Relaxed structures from a DFT study of gaseous GeH2Me2; name: dimethylgermane

They can include metastable forms and fragments. An ion may have rearranged or come apart. Learned potentials proposed many of the starting structures.

The neutral form of GeH2Me2 (2 C, 1 Ge and 8 H atoms, singlet), relaxed in ωB97X-D3(BJ):
11
pbc="F F F"
Ge 0.066 -0.471 0.603
H -0.546 -1.88 0.723
H 0.833 -0.174 1.906
C -1.358 0.845 0.364
H -2.051 0.826 1.206
H -0.935 1.849 0.286
H -1.917 0.635 -0.55
C 1.298 -0.417 -0.912
H 1.747 0.574 -0.998
H 2.098 -1.149 -0.79
H 0.766 -0.637 -1.839

The cation of GeH2Me2 (2 C, 1 Ge and 8 H atoms, charge +1, doublet), relaxed in ωB97X-D3(BJ):
11
pbc="F F F"
Ge 0.255 -0.653 0.653
H -0.685 -1.848 0.752
H 0.746 -0.073 1.973
C -1.444 0.936 0.332
H -1.976 0.734 1.259
H -0.819 1.823 0.28
H -1.855 0.54 -0.593
C 1.281 -0.386 -0.942
H 1.687 0.625 -0.983
H 2.117 -1.094 -0.897
H 0.692 -0.603 -1.832
